Relaxed structures from a DFT study of a proton bound to O at the 180° domain wall on (010) in polar orthorhombic (Pca21) Hf0.5Zr0.5O2

They can include metastable forms and reference structures, such as a clean host or a free molecule. Learned potentials proposed many of the starting structures, and made any amorphous part.

The defect with the wall at one place (HHf28O112Zr28, charge +1), relaxed in r2SCAN+rVV10:
169
Lattice="5.0629 5.2509 0 -5.0629 5.2509 0 0.001 0.0001 35.2089" pbc="T T T"
O -1.246 1.362 0.223
O -3.794 6.502 0.227
O 1.269 6.501 0.227
O -1.246 6.613 0.223
Hf 0.041 2.798 1.169
Zr -2.491 5.068 1.177
Zr 2.571 5.067 1.177
Hf 0.042 8.049 1.169
O -3.143 3.263 2.106
O 1.919 3.264 2.107
O -0.602 4.556 2.134
O -0.602 9.807 2.134
O -0.6 1.928 2.884
O -3.143 5.895 2.91
O 1.92 5.896 2.91
O -0.6 7.179 2.884
Hf 0.049 0.171 3.867
Hf 0.049 5.422 3.867
Zr -2.482 7.701 3.861
Zr 2.581 7.701 3.861
O -1.21 3.864 4.814
O -3.756 4.006 4.811
O 1.306 4.006 4.812
O -1.211 9.115 4.813
O 1.304 1.381 5.238
O -1.212 6.49 5.236
O 3.851 6.49 5.236
O 1.304 6.632 5.238
Hf 0.047 2.799 6.187
Zr -2.485 5.079 6.195
Zr 2.578 5.079 6.196
Hf 0.047 8.05 6.187
O -3.15 3.275 7.139
O 1.913 3.275 7.14
O -0.604 4.56 7.165
O -0.605 9.811 7.164
O -0.616 1.938 7.915
O -3.155 5.897 7.944
O 1.908 5.897 7.944
O -0.615 7.189 7.915
Hf 0.027 0.184 8.885
Hf 0.027 5.435 8.885
Zr -2.506 7.703 8.88
Zr 2.557 7.703 8.88
O 1.251 3.888 9.822
O -1.265 4.003 9.824
O 3.798 4.002 9.824
O 1.251 9.139 9.823
O 1.278 1.38 10.271
O -1.237 6.511 10.275
O 3.826 6.511 10.274
O 1.278 6.631 10.271
Hf -0.016 2.812 11.189
Zr -2.547 5.082 11.195
Zr 2.517 5.082 11.195
Hf -0.016 8.063 11.19
O -1.893 3.281 12.154
O 0.627 4.564 12.184
O -1.894 8.532 12.155
O 0.627 9.816 12.184
O 0.607 1.945 12.93
O 0.606 7.196 12.931
O -1.915 5.905 12.956
O 3.149 5.907 12.955
Hf -0.048 0.187 13.886
Hf -0.049 5.434 13.887
Zr -2.582 7.715 13.879
Zr 2.484 7.717 13.879
O 1.216 3.871 14.868
O -1.3 4.024 14.866
O 3.762 4.025 14.865
O 1.216 9.129 14.867
O -1.313 1.405 15.279
O -3.861 6.495 15.284
O 1.203 6.498 15.278
O -1.314 6.657 15.28
Hf -0.047 2.807 16.219
Zr -2.576 5.098 16.219
Zr 2.483 5.099 16.215
Hf -0.049 8.066 16.203
O -1.891 3.307 17.208
O 3.18 3.313 17.217
O 0.623 4.556 17.227
O 0.635 9.8 17.245
O 0.61 7.191 17.938
O 0.616 1.937 17.96
O -1.908 5.931 17.97
O 3.157 5.925 17.962
Hf -0.066 0.183 18.918
Hf -0.057 5.454 18.9
Zr -2.582 7.726 18.905
Zr 2.445 7.722 18.891
O 1.205 3.896 19.871
O -1.319 4.039 19.881
O 3.745 4.042 19.929
O 1.2 9.132 19.923
O 1.177 1.267 20.349
O -1.347 1.419 20.287
O 1.18 6.496 20.313
O -1.328 6.668 20.314
Hf -0.093 2.849 21.12
Zr -2.585 5.101 21.275
Zr 2.465 5.104 21.281
Hf -0.062 8.065 21.263
O -1.887 3.305 22.246
O 3.18 3.312 22.284
O 0.602 4.52 22.266
O -4.424 4.592 22.3
O 0.54 1.995 23.001
O -1.91 5.942 23.009
O 3.167 5.91 23.008
O 0.608 7.178 22.98
H 0.242 2.731 23.565
Hf -0.069 0.092 24.028
Hf -0.042 5.425 23.976
Zr -2.463 7.708 24.026
Zr 2.47 7.702 23.964
O 1.196 3.795 24.904
O -1.305 4.014 24.925
O 3.757 4.008 24.979
O 1.2 9.066 24.968
O -1.286 1.392 25.332
O -3.827 6.449 25.292
O 1.229 6.445 25.334
O -1.266 6.632 25.369
Zr -2.566 5.068 26.342
Hf -0.042 2.769 26.354
Zr 2.481 5.082 26.369
Hf -0.017 8.02 26.377
O -1.867 3.274 27.289
O 0.651 4.523 27.307
O -1.867 8.526 27.296
O 0.66 9.776 27.325
O 0.68 1.882 28.004
O -1.841 5.907 28.032
O 3.223 5.912 28.033
O 0.69 7.128 28.02
Hf -0.011 0.149 29.049
Hf -0.017 5.398 29.048
Zr -2.545 7.691 29.038
Zr 2.522 7.698 29.047
O 1.23 3.837 29.975
O -1.286 4.004 29.979
O 3.778 4.005 29.977
O 1.232 9.088 29.982
O -1.268 1.373 30.388
O -3.816 6.47 30.387
O 1.248 6.469 30.389
O -1.267 6.621 30.387
Hf -0.02 2.786 31.375
Zr -2.554 5.066 31.386
Zr 2.51 5.064 31.383
Hf -0.022 8.035 31.375
O -1.886 3.258 32.303
O 0.632 4.548 32.327
O -1.888 8.507 32.302
O 0.631 9.799 32.328
O 0.655 1.916 33.072
O -1.868 5.889 33.102
O 3.194 5.889 33.1
O 0.654 7.168 33.073
Hf 0.004 0.169 34.072
Hf 0.005 5.42 34.072
Zr -2.526 7.692 34.069
Zr 2.537 7.692 34.068
O -1.218 3.871 34.984
O -3.765 3.992 34.986
O 1.298 3.992 34.986
O -1.219 9.122 34.984

The defect with the wall at one place (HHf28O112Zr28, charge +1), relaxed in r2SCAN+rVV10:
169
Lattice="5.0629 5.2509 0 -5.0629 5.2509 0 0.001 0.0001 35.2089" pbc="T T T"
O -1.217 1.38 0.219
O -3.765 6.51 0.223
O 1.298 6.51 0.223
O -1.217 6.631 0.219
Hf 0.078 2.812 1.136
Zr -2.455 5.082 1.143
Zr 2.608 5.081 1.143
Hf 0.078 8.062 1.138
O -3.108 3.281 2.103
O 1.954 3.281 2.103
O -0.566 4.564 2.132
O -0.565 9.816 2.131
O -0.545 1.944 2.877
O -3.087 5.908 2.903
O 1.977 5.906 2.904
O -0.544 7.195 2.878
Hf 0.112 0.187 3.834
Hf 0.113 5.434 3.835
Zr -2.42 7.716 3.827
Zr 2.646 7.715 3.827
O -1.151 3.871 4.816
O -3.697 4.025 4.813
O 1.365 4.024 4.814
O -1.151 9.129 4.814
O -1.137 1.245 5.232
O -1.138 6.499 5.226
O -3.685 6.656 5.227
O 1.379 6.657 5.229
Hf 0.112 2.807 6.167
Zr -2.417 5.099 6.163
Zr 2.642 5.097 6.167
Hf 0.115 8.067 6.151
O -3.113 3.313 7.164
O 1.958 3.306 7.156
O -0.556 4.558 7.175
O -0.568 9.801 7.193
O -0.547 1.938 7.909
O -3.088 5.925 7.911
O 1.978 5.932 7.919
O -0.542 7.191 7.887
Hf 0.125 5.454 8.849
Zr -2.377 7.722 8.838
Hf 0.134 0.183 8.867
Zr 2.65 7.726 8.854
O -1.136 3.896 9.818
O 1.388 4.04 9.83
O -3.677 4.042 9.877
O -1.132 9.132 9.871
O -3.648 6.669 10.236
O -1.109 1.267 10.297
O -1.113 6.496 10.262
O 1.396 6.668 10.262
Hf 0.162 2.848 11.068
Zr -2.396 5.104 11.228
Zr 2.654 5.1 11.223
Hf 0.13 8.064 11.212
O -3.109 3.309 12.231
O 1.958 3.302 12.193
O -0.531 4.52 12.214
O -0.569 9.843 12.248
O -0.472 1.995 12.949
O -0.538 7.178 12.929
O -3.097 5.907 12.957
O 1.98 5.939 12.958
H -0.178 2.731 13.515
Hf 0.11 5.424 13.925
Zr -2.403 7.699 13.912
Hf -4.926 5.341 13.977
Zr 2.531 7.705 13.975
O -1.129 3.793 14.852
O -3.69 4.005 14.927
O 1.372 4.01 14.871
O -1.133 9.064 14.916
O 3.894 6.446 15.24
O -1.162 6.442 15.282
O -3.71 6.641 15.28
O 1.333 6.628 15.318
Hf 0.108 2.765 16.302
Zr -2.414 5.079 16.317
Zr 2.632 5.064 16.29
Hf 0.083 8.017 16.325
O -3.13 3.272 17.244
O 1.933 3.271 17.237
O -0.585 4.519 17.255
O -0.594 9.773 17.273
O -0.615 1.879 17.953
O -3.159 5.909 17.982
O 1.907 5.903 17.982
O -0.626 7.125 17.968
Hf 0.074 0.146 18.998
Hf 0.081 5.394 18.997
Zr -2.458 7.694 18.996
Zr 2.608 7.687 18.986
O -1.167 3.834 19.923
O -3.715 4.001 19.925
O 1.349 4 19.927
O -1.169 9.084 19.93
O -1.185 6.466 20.338
O 3.879 6.467 20.335
O -3.732 6.62 20.337
O 1.33 6.618 20.335
Hf 0.082 2.782 21.323
Zr -2.448 5.061 21.331
Zr 2.616 5.062 21.335
Hf 0.085 8.031 21.322
O -3.113 3.253 22.25
O 1.948 3.255 22.251
O -0.57 4.545 22.275
O -0.569 9.796 22.276
O -0.594 1.913 23.021
O -3.133 5.885 23.049
O -0.593 7.165 23.022
O 1.93 5.886 23.05
Hf 0.056 0.166 24.02
Hf 0.056 5.417 24.02
Zr -2.476 7.689 24.016
Zr 2.586 7.689 24.017
O 1.279 3.868 24.933
O -1.238 3.989 24.934
O 3.825 3.989 24.934
O 1.279 9.119 24.933
O 1.306 1.36 25.38
O -1.209 6.498 25.385
O 3.854 6.498 25.384
O 1.305 6.611 25.38
Hf 0.018 2.796 26.325
Zr -2.512 5.065 26.334
Zr 2.55 5.065 26.334
Hf 0.017 8.047 26.326
O -1.86 3.261 27.263
O 0.661 4.554 27.291
O -1.861 8.512 27.263
O 0.661 9.805 27.291
O 0.659 1.926 28.042
O 0.659 7.177 28.042
O -1.862 5.893 28.068
O 3.201 5.893 28.067
Hf 0.01 0.169 29.023
Hf 0.01 5.42 29.024
Zr -2.522 7.7 29.019
Zr 2.541 7.699 29.018
O 1.27 3.862 29.971
O -1.247 4.005 29.969
O 3.816 4.005 29.969
O 1.27 9.113 29.971
O -1.245 1.38 30.395
O -3.792 6.488 30.392
O 1.271 6.488 30.392
O -1.245 6.631 30.395
Hf 0.013 2.798 31.344
Hf 0.013 8.049 31.344
Zr -2.519 5.078 31.352
Zr 2.544 5.078 31.352
O -1.854 3.274 32.297
O 0.664 4.559 32.321
O -1.853 8.525 32.297
O 0.664 9.81 32.321
O 0.676 1.938 33.072
O -1.848 5.896 33.101
O 3.215 5.896 33.101
O 0.676 7.189 33.072
Hf 0.034 0.183 34.042
Hf 0.034 5.434 34.042
Zr -2.496 7.702 34.037
Zr 2.567 7.703 34.037
O -1.19 3.887 34.98
O -3.736 4.002 34.981
O 1.326 4.002 34.981
O -1.19 9.138 34.98

The defect with the wall at one place (HHf28O112Zr28, charge +1), relaxed in r2SCAN+rVV10:
169
Lattice="5.0629 5.2509 0 -5.0629 5.2509 0 0.001 0.0001 35.2089" pbc="T T T"
O -1.258 1.372 0.224
O -3.806 6.506 0.228
O 1.257 6.506 0.228
O -1.258 6.623 0.224
Hf 0.032 2.806 1.156
Zr -2.501 5.075 1.163
Zr 2.562 5.075 1.163
Hf 0.032 8.057 1.156
O -3.154 3.272 2.105
O 1.909 3.272 2.106
O -0.612 4.562 2.133
O -0.612 9.813 2.134
O -0.604 1.939 2.885
O -3.146 5.9 2.911
O 1.916 5.9 2.91
O -0.604 7.19 2.885
Zr -2.487 7.708 3.847
Zr 2.575 7.708 3.847
Hf 0.044 0.179 3.853
Hf 0.044 5.431 3.853
O -1.221 3.873 4.813
O -3.766 4.013 4.811
O 1.297 4.013 4.811
O -1.22 9.124 4.813
O 1.302 1.39 5.237
O -1.214 6.497 5.235
O 3.849 6.497 5.235
O 1.301 6.641 5.237
Hf 0.04 2.807 6.172
Zr -2.492 5.088 6.18
Zr 2.571 5.088 6.181
Hf 0.039 8.057 6.174
O -3.158 3.285 7.138
O 1.905 3.285 7.138
O -0.612 4.565 7.163
O -0.612 9.816 7.163
O -0.618 1.949 7.912
O -3.158 5.903 7.943
O 1.906 5.902 7.944
O -0.618 7.199 7.914
Hf 0.022 0.194 8.87
Hf 0.023 5.442 8.872
Zr -2.513 7.709 8.865
Zr 2.554 7.712 8.865
O 1.246 3.893 9.819
O -1.268 4.007 9.822
O 3.794 4.008 9.821
O 1.247 9.151 9.82
O 1.274 1.389 10.274
O -1.242 6.516 10.273
O 3.822 6.515 10.271
O 1.274 6.644 10.269
Hf -0.024 2.816 11.182
Zr -2.552 5.089 11.181
Zr 2.508 5.09 11.177
Hf -0.025 8.076 11.165
O -1.905 3.286 12.149
O 3.165 3.292 12.157
O 0.611 4.577 12.17
O 0.621 9.819 12.188
O 0.593 1.953 12.945
O 3.135 5.909 12.945
O 0.588 7.209 12.924
O -1.931 5.916 12.954
Hf -0.065 0.185 13.882
Hf -0.057 5.458 13.865
Zr -2.58 7.721 13.87
Zr 2.447 7.717 13.855
O 1.207 3.902 14.828
O -1.317 4.032 14.837
O 3.748 4.034 14.886
O 1.203 9.137 14.88
O 1.182 1.271 15.316
O -1.342 1.412 15.255
O 1.185 6.5 15.28
O -1.324 6.662 15.281
Hf -0.09 2.849 16.08
Zr -2.582 5.099 16.235
Zr 2.468 5.102 16.241
Hf -0.059 8.065 16.224
O -1.889 3.302 17.205
O 3.177 3.308 17.242
O 0.599 4.521 17.225
O -4.426 4.592 17.26
O 0.604 7.179 17.944
O 0.537 1.995 17.963
O -1.914 5.939 17.972
O 3.162 5.906 17.972
H 0.238 2.729 18.529
Hf -0.044 5.424 18.939
Zr 2.468 7.7 18.925
Hf -0.071 0.09 18.99
Zr -2.465 7.706 18.987
O 1.194 3.793 19.866
O -1.307 4.011 19.886
O 3.755 4.004 19.94
O 1.198 9.064 19.931
O -1.287 1.391 20.293
O -3.829 6.446 20.253
O 1.227 6.442 20.296
O -1.267 6.63 20.33
Hf -0.044 2.766 21.316
Zr -2.567 5.066 21.304
Zr 2.479 5.079 21.331
Hf -0.018 8.016 21.339
O -1.865 3.273 22.253
O 0.653 4.518 22.272
O -1.865 8.525 22.261
O 0.662 9.771 22.29
O 0.68 1.877 22.965
O -1.842 5.905 22.993
O 3.223 5.91 22.994
O 0.691 7.123 22.981
Hf -0.015 0.145 24.012
Hf -0.02 5.394 24.011
Zr -2.549 7.69 24
Zr 2.518 7.696 24.01
O 1.225 3.83 24.945
O -1.291 4.007 24.949
O 3.773 4.008 24.947
O 1.227 9.081 24.951
O -1.271 1.378 25.347
O -3.819 6.461 25.346
O 1.245 6.46 25.349
O -1.27 6.626 25.346
Hf -0.02 2.779 26.341
Hf -0.023 8.028 26.341
Zr -2.555 5.068 26.354
Zr 2.51 5.067 26.351
O -1.862 3.272 27.29
O 0.658 4.527 27.316
O -1.864 8.521 27.289
O 0.657 9.778 27.317
O 0.672 1.894 28.017
O -1.849 5.907 28.046
O 3.213 5.907 28.043
O 0.67 7.146 28.018
Hf -0.014 0.157 29.038
Hf -0.014 5.408 29.038
Zr -2.547 7.699 29.033
Zr 2.516 7.698 29.033
O 1.234 3.846 29.98
O -1.283 4.008 29.978
O 3.78 4.008 29.978
O 1.234 9.097 29.981
O -1.274 1.377 30.392
O -3.821 6.478 30.391
O 1.242 6.477 30.391
O -1.273 6.628 30.393
Hf -0.024 2.792 31.363
Zr -2.554 5.072 31.372
Zr 2.509 5.071 31.372
Hf -0.023 8.043 31.363
O -1.89 3.265 32.304
O 0.628 4.554 32.328
O -1.89 8.517 32.303
O 0.628 9.805 32.328
O 0.643 1.927 33.075
O -1.88 5.893 33.104
O 3.183 5.894 33.104
O 0.643 7.178 33.075
Hf -0.005 0.176 34.06
Hf -0.005 5.427 34.06
Zr -2.536 7.698 34.056
Zr 2.527 7.698 34.056
O -1.23 3.88 34.985
O -3.777 3.998 34.987
O 1.286 3.997 34.987
O -1.231 9.131 34.985

The defect with the wall at one place (HHf28O112Zr28, charge +1), relaxed in r2SCAN+rVV10:
169
Lattice="5.0629 5.2509 0 -5.0629 5.2509 0 0.001 0.0001 35.2089" pbc="T T T"
O -1.261 1.372 0.223
O -3.809 6.507 0.228
O 1.254 6.507 0.227
O -1.261 6.623 0.223
Hf 0.028 2.806 1.156
Zr -2.505 5.077 1.164
Zr 2.558 5.077 1.163
Hf 0.028 8.057 1.156
O 1.902 3.275 2.108
O -0.619 4.561 2.135
O 1.902 8.526 2.107
O -0.619 9.812 2.135
O -0.61 1.939 2.883
O -3.153 5.902 2.909
O 1.91 5.902 2.909
O -0.611 7.19 2.883
Zr -2.491 7.71 3.847
Zr 2.572 7.71 3.847
Hf 0.04 0.18 3.853
Hf 0.04 5.431 3.853
O -1.224 3.87 4.819
O -3.77 4.019 4.817
O 1.292 4.019 4.818
O -1.224 9.121 4.819
O 1.297 1.399 5.233
O -1.219 6.492 5.231
O 3.844 6.492 5.232
O 1.297 6.65 5.233
Hf 0.031 2.805 6.176
Zr -2.5 5.093 6.184
Zr 2.563 5.093 6.185
Hf 0.031 8.055 6.177
O 1.87 3.303 7.162
O -0.65 4.548 7.189
O 1.87 8.554 7.162
O -0.648 9.8 7.188
O -0.644 1.933 7.897
O -3.186 5.924 7.923
O 1.877 5.923 7.923
O -0.645 7.183 7.896
Hf 0.029 0.187 8.873
Hf 0.028 5.435 8.874
Zr -2.503 7.719 8.866
Zr 2.563 7.722 8.867
O 1.28 4.026 9.85
O -1.238 3.876 9.858
O -3.782 4.031 9.852
O -1.236 9.128 9.852
O 1.294 1.404 10.27
O -1.222 6.502 10.266
O 3.841 6.5 10.268
O 1.293 6.658 10.264
Hf 0.028 2.812 11.206
Zr -2.503 5.101 11.209
Zr 2.557 5.096 11.2
Hf 0.027 8.068 11.193
O -3.18 3.304 12.178
O 1.896 3.293 12.175
O -0.625 4.575 12.197
O -0.634 9.822 12.209
O -0.629 7.217 12.948
O -0.627 1.959 12.96
O -3.168 5.911 12.991
O 1.882 5.92 12.962
Hf 0.013 0.187 13.904
Hf 0.011 5.467 13.889
Zr -2.513 7.719 13.895
Zr 2.52 7.706 13.886
O 1.236 3.917 14.824
O -1.288 4.019 14.834
O 3.782 4.009 14.883
O 1.237 9.154 14.875
O 1.266 1.41 15.337
O -1.247 6.52 15.313
O 3.804 6.515 15.297
O 1.264 6.64 15.31
Hf -0.066 2.856 16.085
Zr -2.554 5.091 16.239
Zr 2.501 5.088 16.246
Hf -0.029 8.071 16.227
O -1.897 3.281 17.189
O 0.596 4.532 17.213
O -4.434 4.609 17.242
O -1.889 8.539 17.226
O 0.528 2.002 17.978
O -1.923 5.921 17.996
O 3.146 5.887 17.998
O 0.589 7.193 17.969
H 0.234 2.733 18.55
Hf -0.034 5.425 18.943
Zr 2.477 7.692 18.931
Hf -0.061 0.089 18.993
Zr -2.457 7.699 18.988
O 1.206 3.796 19.864
O -1.294 3.999 19.881
O 3.768 3.995 19.937
O 1.21 9.069 19.927
O -1.276 1.382 20.301
O -3.819 6.449 20.259
O 1.238 6.445 20.305
O -1.257 6.622 20.338
Hf -0.033 2.764 21.318
Zr -2.556 5.062 21.304
Zr 2.49 5.074 21.33
Hf -0.008 8.015 21.339
O -1.859 3.269 22.251
O 0.658 4.518 22.27
O -1.859 8.521 22.259
O 0.668 9.772 22.288
O 0.683 1.877 22.969
O -1.84 5.901 22.996
O 3.225 5.907 22.996
O 0.693 7.125 22.985
Hf -0.009 0.143 24.012
Hf -0.015 5.392 24.011
Zr -2.542 7.687 24.001
Zr 2.524 7.694 24.01
O 1.23 3.828 24.944
O -1.286 4.004 24.948
O 3.778 4.005 24.946
O 1.232 9.079 24.95
O -1.265 1.375 25.347
O -3.813 6.459 25.346
O 1.25 6.459 25.349
O -1.264 6.623 25.346
Hf -0.016 2.777 26.341
Hf -0.018 8.027 26.341
Zr -2.55 5.065 26.354
Zr 2.514 5.064 26.35
O -1.858 3.269 27.289
O 0.661 4.526 27.316
O -1.86 8.519 27.288
O 0.661 9.776 27.317
O 0.675 1.892 28.017
O -1.847 5.906 28.045
O 3.216 5.906 28.043
O 0.673 7.144 28.018
Hf -0.013 0.156 29.038
Hf -0.012 5.406 29.037
Zr -2.545 7.697 29.033
Zr 2.517 7.697 29.032
O 1.235 3.845 29.98
O -1.282 4.007 29.977
O 3.781 4.007 29.977
O 1.235 9.096 29.98
O -1.273 1.376 30.391
O -3.82 6.476 30.39
O 1.243 6.476 30.39
O -1.272 6.627 30.392
Hf -0.024 2.791 31.363
Zr -2.554 5.071 31.371
Zr 2.509 5.07 31.372
Hf -0.023 8.042 31.362
O -1.891 3.265 32.303
O 0.627 4.554 32.327
O -1.891 8.516 32.303
O 0.627 9.805 32.328
O 0.642 1.926 33.075
O -1.882 5.893 33.103
O 3.181 5.894 33.103
O 0.642 7.177 33.075
Hf -0.007 0.176 34.059
Hf -0.008 5.427 34.059
Zr -2.538 7.698 34.055
Zr 2.525 7.698 34.055
O -1.233 3.88 34.985
O -3.78 3.998 34.987
O 1.283 3.998 34.987
O -1.234 9.132 34.985

The defect with the wall at one place (HHf28O112Zr28, charge +1), relaxed in r2SCAN+rVV10:
169
Lattice="5.0629 5.2509 0 -5.0629 5.2509 0 0.001 0.0001 35.2089" pbc="T T T"
O -1.208 1.371 0.217
O -3.756 6.505 0.221
O 1.307 6.505 0.221
O -1.208 6.622 0.217
Hf 0.083 2.804 1.149
Hf 0.083 8.055 1.149
Zr -2.449 5.074 1.156
Zr 2.613 5.074 1.156
O -3.103 3.272 2.101
O 1.96 3.273 2.101
O -0.561 4.559 2.129
O -0.561 9.811 2.129
O -0.549 1.936 2.876
O -3.091 5.901 2.902
O 1.972 5.901 2.902
O -0.549 7.187 2.876
Hf 0.105 0.177 3.846
Hf 0.105 5.428 3.846
Zr -2.426 7.709 3.84
Zr 2.637 7.709 3.84
O -1.157 3.867 4.814
O -3.702 4.018 4.812
O 1.36 4.018 4.811
O -1.157 9.118 4.814
O -1.151 1.238 5.225
O -1.151 6.489 5.225
O -3.698 6.648 5.227
O 1.365 6.648 5.227
Hf 0.101 2.803 6.17
Zr -2.43 5.091 6.178
Zr 2.633 5.091 6.178
Hf 0.101 8.053 6.172
O -3.122 3.301 7.159
O 1.94 3.301 7.158
O -0.579 4.545 7.185
O -0.578 9.797 7.184
O -0.569 1.927 7.889
O -3.11 5.923 7.916
O 1.954 5.922 7.917
O -0.568 7.179 7.89
Hf 0.11 0.184 8.867
Hf 0.111 5.431 8.868
Zr -2.421 7.721 8.86
Zr 2.645 7.719 8.86
O -1.151 3.866 9.855
O -3.698 4.032 9.852
O 1.365 4.031 9.853
O -1.152 9.124 9.854
O -1.136 1.241 10.262
O -1.137 6.495 10.257
O -3.684 6.661 10.257
O 1.38 6.662 10.259
Hf 0.111 2.807 11.204
Zr -2.418 5.101 11.201
Zr 2.641 5.099 11.204
Hf 0.113 8.066 11.188
O -3.116 3.313 12.2
O 1.955 3.307 12.192
O -0.56 4.559 12.21
O -0.572 9.801 12.229
O -0.557 1.939 12.945
O -3.098 5.925 12.947
O -0.552 7.193 12.923
O 1.966 5.933 12.954
Hf 0.12 0.184 13.904
Hf 0.112 5.457 13.886
Zr -2.39 7.722 13.877
Zr 2.636 7.724 13.891
O -1.151 3.902 14.849
O -3.692 4.037 14.907
O 1.374 4.036 14.858
O -1.146 9.138 14.903
O -1.125 1.275 15.335
O -1.127 6.504 15.304
O -3.664 6.662 15.276
O 1.381 6.662 15.302
Hf 0.149 2.853 16.1
Hf 0.118 8.069 16.247
Zr -2.41 5.1 16.262
Zr 2.641 5.098 16.259
O -3.092 3.29 17.239
O 1.975 3.285 17.201
O -0.519 4.541 17.226
O -0.552 9.866 17.26
O -0.468 2.026 18.008
O -3.097 5.886 18.017
O 1.977 5.913 18.018
O -0.543 7.204 17.988
H -0.113 2.753 18.552
Zr -2.449 7.686 18.948
Hf 0.091 0.098 19.02
Hf 0.058 5.439 18.964
Zr 2.502 7.699 19.005
O 1.247 3.838 19.852
O -1.25 3.975 19.86
O 3.816 3.979 19.918
O 1.253 9.105 19.924
O -1.212 6.488 20.339
O 3.85 6.498 20.288
O -3.758 6.602 20.336
O 1.286 6.6 20.362
Hf 0.013 2.779 21.317
Zr -2.505 5.066 21.312
Zr 2.542 5.06 21.299
Hf -0.013 8.027 21.338
O -1.863 3.248 22.214
O 0.657 4.542 22.243
O -1.878 8.502 22.235
O 0.661 9.793 22.261
O 0.664 1.907 23.003
O -1.849 5.888 23.021
O 3.213 5.893 23
O 0.658 7.157 23.014
Hf 0.008 0.15 24.006
Hf 0.01 5.398 24.008
Zr -2.525 7.688 24.012
Zr 2.539 7.691 23.999
O 1.256 3.839 24.938
O -1.26 3.997 24.933
O 3.802 3.999 24.935
O 1.259 9.089 24.94
O -1.244 1.372 25.343
O 1.278 6.464 25.348
O -3.789 6.465 25.35
O -1.239 6.618 25.352
Hf 0.009 2.777 26.334
Zr -2.521 5.064 26.345
Zr 2.542 5.066 26.346
Hf 0.012 8.029 26.334
O -1.833 3.269 27.28
O 0.686 4.528 27.306
O -1.833 8.52 27.279
O 0.687 9.779 27.308
O 0.701 1.897 28.014
O -1.821 5.903 28.043
O 3.245 5.905 28.04
O 0.702 7.147 28.013
Hf 0.023 0.157 29.032
Hf 0.022 5.407 29.031
Zr -2.51 7.696 29.026
Zr 2.553 7.696 29.028
O 1.273 3.846 29.973
O -1.244 4.005 29.971
O 3.819 4.005 29.97
O 1.273 9.097 29.973
O -1.234 1.376 30.386
O -3.781 6.477 30.384
O 1.282 6.476 30.384
O -1.234 6.627 30.386
Hf 0.018 2.79 31.356
Zr -2.513 5.07 31.366
Zr 2.55 5.07 31.365
Hf 0.018 8.041 31.356
O -1.847 3.265 32.297
O 0.671 4.553 32.321
O -1.847 8.516 32.297
O 0.671 9.803 32.321
O 0.689 1.926 33.068
O -1.834 5.892 33.097
O 3.229 5.892 33.097
O 0.689 7.177 33.068
Zr -2.487 7.696 34.05
Zr 2.576 7.696 34.049
Hf 0.043 0.175 34.053
Hf 0.043 5.426 34.053
O -1.18 3.878 34.978
O -3.727 3.997 34.98
O 1.336 3.997 34.98
O -1.181 9.129 34.979
